Relaxed surfaces of GaAl12 (R-3)

Miller indices refer to the conventional cell with roughly a = 10.2 Å, c = 6.9 Å. A slab's termination, or an adsorbate's site, needn't be the most stable one. Unless it was free, the lattice is the bulk crystal's, which may come from another functional.

A (4-1-32) slab (60 Al and 5 Ga atoms), relaxed in r2SCAN:
65
Lattice="6.3245 0 0 1.2779 16.4339 0 0 0 21.9614" pbc="T T F"
Al 6.312 0.004 6.913
Al 2.538 1.273 6.912
Al 5.072 2.533 6.914
Al 1.277 3.803 6.923
Al 3.802 5.062 6.926
Al 6.323 6.33 6.93
Al 2.527 7.601 6.926
Al 5.058 8.865 6.929
Al 1.264 10.129 6.929
Ga 3.79 11.383 6.882
Al 6.327 12.649 6.927
Al 2.526 13.906 6.929
Al 5.053 15.172 6.908
Al 5.693 4.422 8.949
Al 1.903 5.698 8.948
Al 4.422 6.963 8.95
Ga 4.423 0.64 8.97
Al 0.649 1.904 8.953
Al 3.165 3.172 8.957
Al 6.959 8.236 8.953
Al 3.163 9.491 8.956
Al 5.69 10.758 8.955
Al 1.9 12.018 8.968
Al 4.429 13.289 8.953
Al 6.96 14.541 8.959
Al 3.155 15.809 8.955
Al 0.001 0.009 10.989
Al 2.522 1.274 10.994
Al 5.063 2.551 10.987
Al 1.27 3.794 10.982
Al 3.781 5.065 10.98
Ga 6.324 6.331 10.981
Al 2.543 7.596 10.981
Al 5.054 8.867 10.979
Al 1.261 10.11 10.975
Al 3.803 11.387 10.968
Al 6.324 12.652 10.972
Al 2.537 13.922 10.979
Al 5.065 15.174 10.983
Al 4.425 0.643 12.993
Al 0.634 1.903 13.007
Al 3.161 3.17 13.006
Al 5.69 4.425 13.008
Al 1.902 5.698 13.012
Al 4.421 6.964 13.013
Al 6.956 8.24 13.013
Al 3.159 9.49 13.004
Al 5.676 10.758 13.008
Ga 1.902 12.022 12.992
Al 4.448 13.287 13.007
Al 6.967 14.555 13.003
Al 3.173 15.806 13.009
Al 6.322 0.013 15.034
Al 5.06 2.532 15.033
Al 1.266 3.797 15.032
Al 3.797 5.061 15.036
Al 6.326 6.331 15.031
Al 2.523 7.599 15.035
Al 5.048 8.858 15.039
Al 1.252 10.129 15.048
Al 3.786 11.388 15.049
Al 6.337 12.658 15.049
Al 5.076 15.189 15.033
Ga 2.535 1.278 15.079
Al 2.549 13.923 15.054

A (4-1-32) slab with F added as an adsorbate (60 Al, 1 F and 5 Ga atoms), relaxed in r2SCAN with the first 39 atoms held:
66
Lattice="6.3245 0 0 1.2779 16.4339 0 0 0 21.9614" pbc="T T F"
Ga 3.79 11.383 5.632
Al 6.312 0.004 5.663
Al 2.538 1.273 5.662
Al 5.072 2.533 5.664
Al 1.277 3.803 5.673
Al 3.802 5.062 5.676
Al 6.323 6.33 5.68
Al 2.527 7.601 5.676
Al 5.058 8.865 5.679
Al 1.264 10.129 5.679
Al 6.327 12.649 5.677
Al 2.526 13.906 5.679
Al 5.053 15.172 5.658
Ga 4.423 0.64 7.72
Al 0.649 1.904 7.703
Al 3.165 3.172 7.707
Al 5.693 4.422 7.699
Al 1.903 5.698 7.698
Al 4.422 6.963 7.7
Al 6.959 8.236 7.703
Al 3.163 9.491 7.706
Al 5.69 10.758 7.705
Al 1.9 12.018 7.718
Al 4.429 13.289 7.703
Al 6.96 14.541 7.709
Al 3.155 15.809 7.705
Al 0.001 0.009 9.739
Al 2.522 1.274 9.744
Al 5.063 2.551 9.737
Al 1.27 3.794 9.732
Al 3.781 5.065 9.73
Ga 6.324 6.331 9.731
Al 2.543 7.596 9.731
Al 5.054 8.867 9.729
Al 1.261 10.11 9.725
Al 3.803 11.387 9.718
Al 6.324 12.652 9.722
Al 2.537 13.922 9.729
Al 5.065 15.174 9.733
Al 4.413 0.66 11.747
Ga 1.912 11.977 11.74
Al 0.624 1.932 11.773
Al 3.156 3.194 11.78
Al 5.687 4.438 11.796
Al 1.9 5.709 11.794
Al 4.42 6.965 11.807
Al 6.954 8.23 11.797
Al 3.161 9.467 11.791
Al 5.675 10.736 11.787
Al 4.458 13.277 11.768
Al 6.992 14.554 11.808
Al 3.156 15.808 11.806
Al 5.087 15.189 13.744
Ga 2.537 1.34 13.812
Al 5.074 2.531 13.843
Al 1.26 3.834 13.825
Al 6.316 6.347 13.842
Al 2.526 7.581 13.843
Al 1.253 10.088 13.844
Al 3.754 11.412 13.85
Al 6.35 12.606 13.794
Al 6.31 0.083 13.868
Al 3.805 5.062 13.853
Al 5.034 8.875 13.851
Al 2.534 13.891 13.9
F 1.948 15.257 15.041

A (4-1-32) slab with F added as an adsorbate (60 Al, 1 F and 5 Ga atoms), relaxed in r2SCAN with the first 39 atoms held:
66
Lattice="6.3245 0 0 1.2779 16.4339 0 0 0 21.9614" pbc="T T F"
Ga 3.79 11.383 5.632
Al 6.312 0.004 5.663
Al 2.538 1.273 5.662
Al 5.072 2.533 5.664
Al 1.277 3.803 5.673
Al 3.802 5.062 5.676
Al 6.323 6.33 5.68
Al 2.527 7.601 5.676
Al 5.058 8.865 5.679
Al 1.264 10.129 5.679
Al 6.327 12.649 5.677
Al 2.526 13.906 5.679
Al 5.053 15.172 5.658
Ga 4.423 0.64 7.72
Al 0.649 1.904 7.703
Al 3.165 3.172 7.707
Al 5.693 4.422 7.699
Al 1.903 5.698 7.698
Al 4.422 6.963 7.7
Al 6.959 8.236 7.703
Al 3.163 9.491 7.706
Al 5.69 10.758 7.705
Al 1.9 12.018 7.718
Al 4.429 13.289 7.703
Al 6.96 14.541 7.709
Al 3.155 15.809 7.705
Al 0.001 0.009 9.739
Al 2.522 1.274 9.744
Al 5.063 2.551 9.737
Al 1.27 3.794 9.732
Al 3.781 5.065 9.73
Ga 6.324 6.331 9.731
Al 2.543 7.596 9.731
Al 5.054 8.867 9.729
Al 1.261 10.11 9.725
Al 3.803 11.387 9.718
Al 6.324 12.652 9.722
Al 2.537 13.922 9.729
Al 5.065 15.174 9.733
Ga 1.896 11.995 11.74
Al 4.42 0.64 11.792
Al 0.629 1.921 11.805
Al 3.156 3.185 11.766
Al 5.694 4.447 11.767
Al 1.9 5.71 11.785
Al 4.423 6.97 11.797
Al 6.963 8.232 11.792
Al 3.166 9.472 11.785
Al 5.69 10.733 11.781
Al 4.459 13.265 11.755
Al 6.967 14.555 11.838
Al 3.156 15.801 11.805
Ga 2.63 1.304 13.828
Al 5.043 2.646 13.792
Al 1.268 3.794 13.824
Al 3.776 5.111 13.836
Al 6.334 6.319 13.831
Al 2.517 7.609 13.839
Al 5.073 8.829 13.846
Al 1.258 10.126 13.837
Al 3.835 11.313 13.847
Al 6.337 12.657 13.847
Al 2.569 13.757 13.798
Al 4.967 15.144 13.784
Al 0.004 0.06 13.858
F 1.333 16.298 15.518
